Relaxed structures from a DFT study of an O vacancy near the interface of SiO2 on Si(001) (model 2)

They can include metastable forms and reference structures, such as a clean host or a free molecule. Learned potentials proposed many of the starting structures, and made any amorphous part.

A reaction's end (H8O83Si167), relaxed in r2SCAN:
258
Lattice="12.1738 0 0 0 12.1738 0 0.0833 -0.0539 29.9199" pbc="T T T"
H 12.112 8.191 0.056
Si 9.057 6.962 0.211
Si 7.016 10.758 0.54
Si 4.089 5.257 0.673
O 7.841 7.948 0.662
Si 0.925 0.419 0.812
O 8.591 5.59 0.933
H 3.513 1.241 1.127
Si 10.045 3.021 1.091
O 3.843 6.809 1.06
Si 11.153 7.768 1.091
O 2.034 11.434 1.142
Si 4.899 1.77 1.224
Si 0.008 4.108 1.221
Si 10.899 11.656 1.255
Si 7.304 8.855 1.94
O 2.973 9.113 1.887
Si 6.136 0.064 2.214
Si 8.721 4.604 2.235
Si 1.121 2.346 2.295
Si 4.724 3.77 2.374
Si 3.525 7.662 2.416
Si 9.909 1.162 2.479
Si 12.042 6.081 2.464
Si 10.982 9.669 2.464
Si 2.501 10.578 2.455
Si 6.726 4.288 3.537
Si 5.574 8.013 3.506
Si 7.918 0.675 3.635
Si 9.02 9.203 3.62
Si 4.341 11.51 3.615
Si 2.943 3.017 3.681
Si 1.781 6.691 3.707
Si 10.261 5.473 3.823
Si 0.623 10.238 3.828
Si 11.635 1.825 3.873
Si 6.117 6.142 4.899
Si 3.665 1.177 4.977
Si 7.297 2.492 4.99
Si 9.626 7.366 5.045
Si 4.926 9.728 5.016
Si 8.48 11.009 5.018
Si 2.378 4.852 5.052
Si 0.036 12.121 5.13
Si 10.961 3.669 5.157
Si 1.207 8.447 5.169
Si 5.476 1.845 6.35
Si 4.277 5.495 6.309
Si 1.882 0.578 6.42
Si 9.101 3.05 6.426
Si 7.844 6.722 6.406
Si 11.487 7.906 6.435
Si 3.088 9.112 6.403
Si 6.691 10.376 6.404
Si 10.322 11.557 6.406
Si 0.604 4.286 6.487
Si 6.083 0.028 7.74
Si 4.87 3.674 7.715
Si 3.667 7.29 7.743
Si 9.726 1.211 7.765
Si 1.238 2.414 7.772
Si 8.489 4.891 7.764
Si 12.13 6.107 7.817
Si 7.269 8.552 7.77
Si 10.925 9.748 7.786
Si 2.472 10.937 7.779
Si 7.906 0.6 9.114
Si 11.573 1.795 9.121
Si 3.056 3.053 9.116
Si 6.676 4.267 9.122
Si 1.821 6.735 9.119
Si 5.451 7.94 9.128
Si 9.096 9.145 9.133
Si 0.608 10.353 9.12
Si 4.281 11.592 9.126
Si 10.307 5.482 9.155
Si 2.433 4.894 10.45
Si 12.182 -0.02 10.52
Si 3.65 1.222 10.501
Si 7.268 2.405 10.465
Si 10.933 3.619 10.462
Si 6.088 6.122 10.465
Si 9.716 7.339 10.492
Si 1.216 8.555 10.508
Si 4.865 9.778 10.494
Si 8.519 10.972 10.505
Si 9.101 2.975 11.802
Si 0.594 4.273 11.781
Si 4.266 5.505 11.805
Si 7.894 6.752 11.844
Si 1.842 0.586 11.89
Si 5.464 1.815 11.876
Si 11.535 7.963 11.856
Si 3.037 9.211 11.864
Si 6.688 10.389 11.855
Si 10.355 11.533 11.893
Si 1.235 2.473 13.145
Si 8.473 4.837 13.066
Si 12.118 6.091 13.124
Si 3.692 7.359 13.128
Si 9.702 1.177 13.226
Si 4.88 3.691 13.18
Si 7.357 8.617 13.228
Si 6.013 -0.025 13.271
Si 10.977 9.742 13.338
Si 2.416 10.955 13.36
Si 10.247 5.426 14.424
Si 1.806 6.771 14.36
Si 11.586 1.86 14.472
Si 3.059 3.084 14.51
Si 6.731 4.279 14.522
Si 5.518 7.975 14.506
Si 7.852 0.536 14.598
Si 9.145 9.166 14.724
Si 0.593 10.359 14.795
Si 4.244 11.524 14.763
Si 2.488 5.025 15.703
Si 10.96 3.674 15.82
Si 6.363 6.216 15.805
Si 7.372 2.456 15.859
Si 9.425 7.087 15.863
Si 12.144 0.189 16.006
Si 3.638 1.322 15.961
Si 1.154 8.336 15.994
Si 4.853 9.581 16.11
Si 8.482 10.996 16.145
O 7.884 6.649 16.431
Si 0.482 4.815 16.983
Si 4.224 6.057 17.003
Si 11.588 7.028 17.087
Si 10.093 0.288 17.215
Si 5.534 1.991 17.21
Si 9.331 2.595 17.184
Si 1.724 1.12 17.319
Si 3.214 8.233 17.297
Si 6.749 9.961 17.526
O 5.237 3.315 18.105
O 6.008 0.848 18.262
H 2.082 0.121 18.355
Si 1.354 3.241 18.481
O 11.463 7.566 18.633
O 9.07 3.274 18.676
Si 4.245 4.455 18.682
O 10.417 9.997 18.791
O 3.004 8.531 18.907
O 2.807 3.773 19.019
Si 5.982 11.589 18.998
H 10.549 5.038 19.297
O 8.932 7.921 19.337
Si 7.36 8.403 19.322
Si 10.596 11.54 19.279
Si 10.439 8.518 19.431
O 6.358 7.112 19.478
O 4.485 11.347 19.583
O 0.439 2.988 19.791
O 12.112 11.773 19.838
H 10.803 5.407 19.887
O 4.893 4.969 20.072
Si 8.893 3.07 20.276
O 6.972 11.611 20.281
O 7.95 1.795 20.548
Si 2.983 8.33 20.517
O 9.593 11.857 20.519
Si 5.449 6.378 20.626
H 7.159 9.185 20.56
O 2.361 0.048 20.832
O 11.073 8.692 20.903
Si 8.152 0.256 21.003
O 10.306 2.72 20.968
O 8.242 4.367 20.998
O 4.167 7.313 20.98
O 1.51 7.855 20.991
Si 3.669 11.272 20.973
Si 0.783 -0.039 21.178
Si 11.893 2.75 21.207
O 3.24 9.744 21.236
Si 0.065 7.919 21.723
O 0.242 1.345 21.799
O 11.696 6.404 21.829
O 6.369 5.983 21.908
O 4.594 11.724 22.213
O 12.225 3.876 22.294
Si 7.344 4.742 22.306
O 0.636 10.985 22.277
H 8.059 0.109 22.456
O 6.54 3.403 22.754
Si 11.988 5.309 22.968
O 0.121 8.645 23.177
O 8.25 5.183 23.58
Si 12.214 10.222 23.552
O 1.151 5.785 23.717
Si 4.6 -0.001 23.761
O 4.947 1.568 23.779
O 10.699 10.753 23.78
Si 6.099 2.632 24.108
O 10.807 5.33 24.052
O 3.136 11.892 24.392
Si 9.422 4.78 24.628
O 5.705 11.391 24.627
O 9.569 3.168 24.74
O 7.338 1.848 24.814
O 8.201 10.636 24.774
O 0.948 10.51 24.868
O 3.237 5.208 25.011
O 5.608 6.345 24.961
O 6.318 8.874 24.955
Si 9.721 11.093 25.024
O 5.494 3.734 25.113
O 9.664 0.533 25.24
Si 1.654 5.402 25.189
Si 8.835 1.912 25.442
Si 6.723 10.387 25.351
Si 4.741 5.091 25.509
Si 2.378 10.978 25.481
O 0.969 3.979 25.607
Si 6.038 7.598 25.887
O 3.293 9.704 25.877
O 9.178 5.449 26.084
O 1.286 6.621 26.196
O 10.306 10.175 26.217
O 2.909 2.465 26.558
O 7.366 7.248 26.739
O 0.444 1.559 26.814
Si 1.371 2.913 26.768
O 4.84 7.908 26.927
O 2.15 11.766 26.872
O 8.75 2.235 27.022
O 6.665 10.54 26.982
O 4.719 5.167 27.125
H 3.615 2.645 27.187
Si 8.264 6.024 27.287
Si 3.717 9 27.282
O 12.01 8.501 27.491
Si 1.086 7.432 27.587
Si 11.123 9.875 27.567
Si 0.899 0.233 27.664
O 7.293 4.814 27.78
O 12.006 11.209 27.845
O 2.415 8.302 27.935
O 5.416 2.922 28.089
O 1.13 3.694 28.147
Si 5.756 4.514 28.164
O 5.492 0.299 28.264
O 4.406 10.06 28.311
Si 5.822 10.872 28.356
O 9.276 0.16 28.492
Si 8.862 1.727 28.536
O 9.146 6.596 28.525
O 0.907 6.282 28.731
O 9.998 9.793 28.757
Si 5.85 1.677 29.046
O 1.269 0.746 29.16
O 7.444 1.821 29.3
Si 1.297 4.791 29.299
O 9.861 2.659 29.399
O 5.476 5.135 29.62
Si 9.384 11.1 29.58
O 2.868 4.726 29.754

A reaction's end (H8O83Si167), relaxed in r2SCAN:
258
Lattice="12.1738 0 0 0 12.1738 0 0.0833 -0.0539 29.9199" pbc="T T T"
H 12.11 8.195 0.056
Si 9.055 6.966 0.206
Si 7.013 10.76 0.543
Si 4.094 5.262 0.666
O 7.839 7.948 0.666
Si 0.922 0.421 0.809
O 8.59 5.589 0.919
H 3.51 1.248 1.118
Si 10.041 3.024 1.085
O 3.845 6.813 1.058
Si 11.149 7.773 1.091
O 2.03 11.437 1.146
Si 4.897 1.774 1.219
Si 0.004 4.114 1.221
Si 10.895 11.658 1.256
Si 7.3 8.858 1.942
O 2.969 9.117 1.888
Si 6.129 0.068 2.215
Si 8.716 4.609 2.228
Si 1.114 2.35 2.293
Si 4.72 3.775 2.369
Si 3.522 7.666 2.414
Si 9.9 1.166 2.476
Si 12.036 6.086 2.464
Si 10.977 9.672 2.466
Si 2.496 10.581 2.459
Si 6.719 4.296 3.535
Si 5.569 8.02 3.508
Si 7.909 0.683 3.637
Si 9.013 9.211 3.624
Si 4.333 11.517 3.619
Si 2.936 3.025 3.677
Si 1.776 6.697 3.705
Si 10.251 5.482 3.819
Si 0.616 10.244 3.831
Si 11.623 1.834 3.87
Si 6.11 6.149 4.9
Si 3.654 1.187 4.977
Si 7.286 2.501 4.992
Si 2.371 4.859 5.05
Si 9.618 7.373 5.047
Si 4.918 9.734 5.019
Si 8.47 11.018 5.022
Si 0.022 12.131 5.128
Si 10.948 3.679 5.155
Si 1.202 8.451 5.17
Si 4.268 5.504 6.309
Si 1.865 0.593 6.416
Si 5.461 1.856 6.354
Si 9.087 3.064 6.427
Si 7.835 6.731 6.41
Si 11.479 7.914 6.436
Si 3.081 9.118 6.407
Si 6.68 10.386 6.411
Si 10.311 11.57 6.409
Si 0.593 4.299 6.483
Si 6.067 0.039 7.745
Si 4.857 3.688 7.722
Si 3.656 7.294 7.748
Si 9.714 1.228 7.767
Si 1.225 2.431 7.771
Si 8.476 4.902 7.773
Si 12.119 6.116 7.82
Si 7.258 8.559 7.777
Si 10.914 9.757 7.783
Si 2.452 10.95 7.769
Si 7.893 0.622 9.115
Si 11.56 1.82 9.123
Si 3.037 3.077 9.12
Si 6.66 4.28 9.135
Si 1.807 6.744 9.126
Si 5.439 7.94 9.136
Si 9.088 9.155 9.133
Si 0.595 10.365 9.117
Si 4.251 11.608 9.119
Si 10.296 5.492 9.161
Si 12.178 0.002 10.507
Si 3.639 1.247 10.495
Si 7.265 2.424 10.479
Si 10.925 3.639 10.482
Si 2.409 4.909 10.472
Si 6.066 6.125 10.493
Si 9.698 7.346 10.496
Si 1.192 8.565 10.51
Si 4.82 9.784 10.476
Si 8.509 10.99 10.493
Si 9.097 2.995 11.828
Si 0.574 4.299 11.821
Si 4.234 5.515 11.839
Si 6.647 10.411 11.798
Si 1.832 0.622 11.88
Si 5.452 1.835 11.876
Si 7.885 6.753 11.859
Si 11.513 7.967 11.862
Si 3.006 9.211 11.873
Si 10.353 11.561 11.874
Si 8.482 4.851 13.118
Si 6.016 -0.019 13.242
Si 9.726 1.192 13.238
Si 1.23 2.492 13.171
Si 4.868 3.692 13.204
Si 12.077 6.116 13.175
Si 3.615 7.357 13.17
Si 7.274 8.647 13.167
Si 10.953 9.766 13.307
Si 2.415 10.996 13.332
Si 11.592 1.898 14.523
Si 3.053 3.084 14.55
Si 6.714 4.299 14.545
Si 10.227 5.468 14.523
Si 1.735 6.784 14.456
Si 5.465 7.992 14.493
Si 7.859 0.544 14.566
Si 9.043 9.254 14.615
Si 0.582 10.418 14.737
Si 4.261 11.536 14.734
Si 7.404 2.45 15.822
Si 2.479 5.013 15.77
Si 6.29 6.247 15.811
Si 9.269 7.24 15.769
Si 10.978 3.692 15.922
Si 12.154 0.181 16.014
Si 3.676 1.296 15.977
Si 1.137 8.479 16.005
Si 4.833 9.601 16.106
Si 8.457 11.021 16.131
O 7.79 6.755 16.426
H 11.833 6.08 16.56
Si 11.351 7.43 16.928
Si 4.186 6.062 17.053
Si 10.093 0.273 17.223
Si 5.599 2.006 17.194
Si 9.326 2.587 17.195
Si 0.715 4.316 17.178
Si 3.194 8.268 17.319
Si 1.87 0.698 17.375
Si 6.72 10 17.524
O 5.449 3.425 17.986
H 2.26 11.61 18.061
O 6.009 0.915 18.326
H 0.473 5.259 18.314
Si 1.637 2.725 18.563
O 11.268 7.482 18.569
O 9.028 3.291 18.666
Si 4.332 4.378 18.675
O 10.436 9.962 18.805
O 3.015 8.562 18.93
O 3.064 3.415 18.993
Si 5.995 11.632 19.019
Si 7.256 8.434 19.34
Si 10.616 11.508 19.278
O 6.311 7.094 19.448
O 8.83 7.997 19.453
Si 10.371 8.488 19.459
O 4.507 11.374 19.618
O 12.141 11.751 19.814
O 0.742 2.745 19.919
O 4.914 4.917 20.084
Si 8.97 3.088 20.273
O 7.02 11.643 20.274
Si 2.996 8.321 20.536
O 9.641 11.816 20.542
O 8.08 1.798 20.628
Si 5.446 6.345 20.62
H 6.933 9.2 20.564
O 10.458 2.804 20.814
O 2.351 0.02 20.865
O 11.067 8.608 20.902
Si 8.212 0.24 21.03
O 8.325 4.367 21.034
O 4.154 7.266 20.982
O 1.518 7.859 20.999
Si 3.681 11.266 21
Si 12.001 2.661 21.233
Si 0.769 12.064 21.196
O 3.289 9.726 21.263
Si 0.067 7.849 21.72
O 11.75 6.311 21.78
O 0.155 1.217 21.888
O 6.399 5.969 21.884
O 0.629 10.856 22.232
O 4.606 11.73 22.233
O 0.136 3.79 22.328
Si 7.374 4.734 22.307
H 8.095 0.054 22.477
O 6.56 3.395 22.74
Si 12.024 5.243 22.948
O 0.083 8.559 23.187
Si 12.207 10.145 23.541
O 8.245 5.179 23.605
O 1.161 5.762 23.718
Si 4.603 0.007 23.78
O 4.946 1.578 23.791
O 10.707 10.714 23.778
O 10.818 5.286 24.006
Si 6.114 2.633 24.1
O 3.135 11.887 24.396
Si 9.44 4.766 24.624
O 9.579 3.153 24.735
O 5.709 11.406 24.65
O 7.348 1.838 24.803
O 0.963 10.456 24.837
O 8.205 10.629 24.776
O 5.591 6.36 24.944
O 3.241 5.183 25.02
O 6.313 8.882 24.955
Si 9.73 11.076 25.018
O 5.521 3.746 25.101
O 9.677 0.519 25.226
Si 1.658 5.389 25.194
Si 8.845 1.896 25.434
Si 6.727 10.39 25.36
Si 4.752 5.093 25.501
Si 2.375 10.954 25.469
O 0.969 3.971 25.619
Si 6.042 7.599 25.878
O 3.307 9.692 25.872
O 9.216 5.439 26.084
O 1.292 6.615 26.194
O 10.309 10.163 26.218
O 2.904 2.441 26.578
O 7.382 7.231 26.704
O 0.44 1.55 26.816
Si 1.368 2.903 26.778
O 4.861 7.909 26.939
O 2.127 11.738 26.858
O 8.756 2.218 27.013
O 6.675 10.536 26.991
O 4.74 5.171 27.117
H 3.616 2.659 27.189
Si 8.282 6.019 27.274
Si 3.728 8.996 27.282
O 12.016 8.497 27.492
Si 1.091 7.428 27.584
Si 11.121 9.866 27.571
Si 0.894 0.222 27.662
O 7.311 4.813 27.775
O 2.424 8.294 27.93
O 11.994 11.204 27.853
O 5.426 2.927 28.084
O 1.126 3.686 28.156
Si 5.772 4.518 28.159
O 5.494 0.301 28.262
O 4.406 10.063 28.309
Si 5.823 10.873 28.359
O 9.276 0.153 28.493
Si 8.865 1.72 28.531
O 9.147 6.607 28.517
O 0.908 6.279 28.728
O 9.993 9.785 28.759
Si 5.853 1.679 29.043
O 1.272 0.736 29.156
O 7.448 1.819 29.297
Si 1.298 4.79 29.301
O 9.863 2.657 29.393
O 5.482 5.141 29.614
Si 9.382 11.095 29.581
O 2.872 4.729 29.747

A reaction's end (H8O83Si167), relaxed in r2SCAN:
258
Lattice="12.1738 0 0 0 12.1738 0 0.0833 -0.0539 29.9199" pbc="T T T"
H 12.114 8.191 0.059
Si 9.059 6.958 0.212
Si 7.018 10.755 0.543
Si 4.091 5.255 0.671
O 7.843 7.946 0.662
Si 0.926 0.417 0.812
O 8.591 5.588 0.936
H 3.515 1.239 1.128
Si 10.046 3.019 1.093
O 3.846 6.806 1.06
Si 11.154 7.766 1.093
O 2.035 11.431 1.142
Si 4.901 1.767 1.224
Si 0.009 4.105 1.222
Si 10.9 11.654 1.258
Si 7.306 8.851 1.942
O 2.974 9.11 1.887
Si 6.138 0.062 2.216
Si 8.722 4.601 2.237
Si 1.122 2.344 2.297
Si 4.726 3.768 2.373
Si 3.527 7.66 2.416
Si 9.91 1.159 2.482
Si 12.043 6.078 2.465
Si 10.983 9.666 2.466
Si 2.502 10.575 2.456
Si 6.726 4.285 3.539
Si 5.575 8.01 3.507
Si 7.919 0.673 3.638
Si 9.021 9.2 3.622
Si 4.342 11.508 3.617
Si 2.944 3.016 3.682
Si 1.783 6.688 3.708
Si 10.262 5.471 3.825
Si 0.624 10.236 3.829
Si 11.636 1.823 3.875
Si 6.117 6.139 4.9
Si 3.666 1.175 4.978
Si 7.298 2.49 4.993
Si 9.627 7.363 5.047
Si 4.926 9.725 5.017
Si 8.481 11.006 5.02
Si 2.38 4.85 5.053
Si 0.037 12.119 5.133
Si 10.962 3.667 5.16
Si 1.208 8.444 5.17
Si 4.278 5.493 6.311
Si 1.884 0.576 6.421
Si 5.476 1.843 6.352
Si 9.101 3.048 6.429
Si 7.844 6.72 6.408
Si 11.488 7.904 6.437
Si 3.089 9.11 6.404
Si 6.692 10.373 6.405
Si 10.323 11.555 6.408
Si 0.606 4.284 6.489
Si 6.084 0.025 7.741
Si 4.87 3.672 7.718
Si 3.667 7.289 7.745
Si 9.726 1.209 7.767
Si 1.239 2.412 7.774
Si 8.489 4.889 7.767
Si 12.131 6.105 7.819
Si 7.269 8.549 7.772
Si 10.925 9.745 7.787
Si 2.473 10.935 7.78
Si 7.907 0.598 9.116
Si 11.574 1.793 9.123
Si 3.057 3.051 9.119
Si 6.675 4.266 9.126
Si 1.822 6.734 9.121
Si 5.451 7.939 9.131
Si 9.096 9.142 9.134
Si 0.609 10.351 9.121
Si 4.283 11.589 9.128
Si 10.307 5.48 9.156
Si 3.652 1.218 10.503
Si 7.268 2.403 10.466
Si 10.933 3.618 10.464
Si 2.434 4.893 10.453
Si 6.085 6.121 10.47
Si 9.716 7.337 10.494
Si 1.217 8.554 10.51
Si 4.866 9.777 10.499
Si 8.518 10.969 10.507
Si 12.183 12.151 10.521
Si 9.101 2.973 11.803
Si 0.595 4.273 11.782
Si 4.263 5.506 11.813
Si 7.893 6.751 11.847
Si 1.844 0.581 11.89
Si 5.464 1.814 11.879
Si 11.535 7.963 11.857
Si 3.036 9.21 11.868
Si 6.689 10.39 11.86
Si 10.355 11.528 11.893
Si 1.239 2.47 13.139
Si 8.471 4.834 13.067
Si 12.119 6.092 13.125
Si 3.685 7.36 13.138
Si 9.702 1.172 13.225
Si 4.882 3.689 13.183
Si 7.356 8.616 13.231
Si 6.014 -0.023 13.278
Si 10.977 9.739 13.342
Si 2.414 10.952 13.366
Si 10.247 5.425 14.419
Si 1.797 6.776 14.373
Si 11.593 1.851 14.462
Si 3.058 3.085 14.509
Si 6.732 4.274 14.528
Si 5.517 7.978 14.51
Si 7.856 0.538 14.604
Si 9.145 9.163 14.728
Si 0.591 10.352 14.804
Si 4.242 11.527 14.766
Si 2.487 5.024 15.705
Si 10.97 3.666 15.798
Si 6.361 6.215 15.804
Si 7.383 2.455 15.873
Si 9.423 7.082 15.863
Si 12.145 0.186 16.005
Si 3.635 1.326 15.962
Si 1.138 8.331 16.023
Si 4.848 9.585 16.114
Si 8.484 10.995 16.149
O 7.882 6.647 16.431
Si 0.479 4.801 16.979
Si 4.222 6.061 17
Si 11.568 6.997 17.107
Si 10.098 0.286 17.218
Si 5.534 1.993 17.209
Si 9.356 2.611 17.184
Si 1.723 1.116 17.323
Si 3.212 8.234 17.304
Si 6.744 9.969 17.531
O 5.251 3.328 18.092
O 5.978 0.852 18.273
H 2.088 0.114 18.355
Si 1.356 3.238 18.483
O 9.157 3.349 18.661
Si 4.25 4.458 18.672
O 11.392 7.454 18.677
O 10.471 9.953 18.766
O 3.013 8.525 18.916
O 2.817 3.765 19.002
Si 5.975 11.593 19.007
Si 7.324 8.418 19.338
Si 10.614 11.502 19.261
O 8.897 7.951 19.378
Si 10.424 8.49 19.445
O 6.339 7.112 19.484
O 4.485 11.324 19.594
O 0.456 3.021 19.81
O 12.122 11.756 19.83
O 4.887 4.962 20.07
Si 8.93 3.101 20.248
O 6.966 11.634 20.289
O 8.008 1.798 20.45
Si 2.979 8.319 20.526
O 9.594 11.808 20.491
Si 5.44 6.369 20.633
H 7.087 9.199 20.571
O 2.364 0.038 20.839
O 11.065 8.679 20.912
Si 8.177 0.273 20.966
O 10.326 2.766 20.978
O 8.245 4.374 20.98
O 4.157 7.298 20.996
O 1.501 7.844 20.984
Si 3.668 11.257 20.984
Si 11.912 2.758 21.222
Si 0.784 12.122 21.175
O 3.233 9.731 21.25
Si 12.232 7.898 21.722
O 0.237 1.335 21.788
O 11.696 6.379 21.818
H 3.298 3.572 21.886
O 6.364 5.966 21.909
O 4.596 11.707 22.221
O 0.073 3.858 22.335
Si 7.35 4.729 22.296
O 0.63 10.975 22.275
H 8.098 0.185 22.425
H 2.979 3.342 22.516
O 6.562 3.377 22.736
Si 11.992 5.304 22.974
O 0.12 8.629 23.175
Si 12.213 10.206 23.549
O 8.252 5.169 23.573
O 1.148 5.799 23.724
Si 4.602 -0.011 23.767
O 4.958 1.555 23.78
O 10.699 10.739 23.782
Si 6.109 2.623 24.098
O 10.807 5.332 24.054
O 3.136 11.889 24.395
Si 9.424 4.775 24.626
O 5.702 11.382 24.639
O 9.577 3.164 24.741
O 7.345 1.845 24.817
O 8.202 10.637 24.773
O 0.949 10.497 24.864
O 3.238 5.211 25.011
O 5.611 6.345 24.957
O 6.325 8.869 24.961
Si 9.723 11.088 25.024
O 5.498 3.736 25.087
O 9.672 0.529 25.238
Si 1.656 5.407 25.192
Si 8.843 1.908 25.442
Si 6.727 10.382 25.358
Si 4.746 5.088 25.498
Si 2.375 10.972 25.48
O 0.971 3.982 25.606
Si 6.039 7.593 25.89
O 3.292 9.7 25.88
O 9.173 5.445 26.08
O 1.291 6.622 26.204
O 10.303 10.169 26.22
O 2.909 2.466 26.554
O 7.362 7.239 26.748
O 0.445 1.561 26.814
Si 1.372 2.915 26.766
O 4.838 7.902 26.927
O 2.144 11.762 26.87
O 8.758 2.23 27.022
O 6.674 10.533 26.989
O 4.728 5.157 27.116
H 3.617 2.642 27.184
Si 8.264 6.016 27.289
Si 3.718 8.997 27.285
O 12.012 8.502 27.496
Si 1.087 7.433 27.594
Si 11.123 9.874 27.57
Si 0.897 0.233 27.664
O 7.298 4.803 27.784
O 12.001 11.211 27.845
O 2.417 8.302 27.943
O 5.415 2.916 28.087
O 1.132 3.696 28.146
Si 5.759 4.507 28.161
O 5.496 0.294 28.265
O 4.41 10.056 28.312
Si 5.826 10.867 28.359
O 9.275 0.156 28.496
Si 8.865 1.724 28.537
O 9.149 6.588 28.526
O 0.906 6.282 28.737
O 9.998 9.79 28.76
Si 5.851 1.673 29.046
O 1.269 0.744 29.16
O 7.445 1.821 29.299
Si 1.297 4.79 29.301
O 9.863 2.655 29.401
O 5.475 5.132 29.615
Si 9.384 11.097 29.583
O 2.867 4.724 29.756
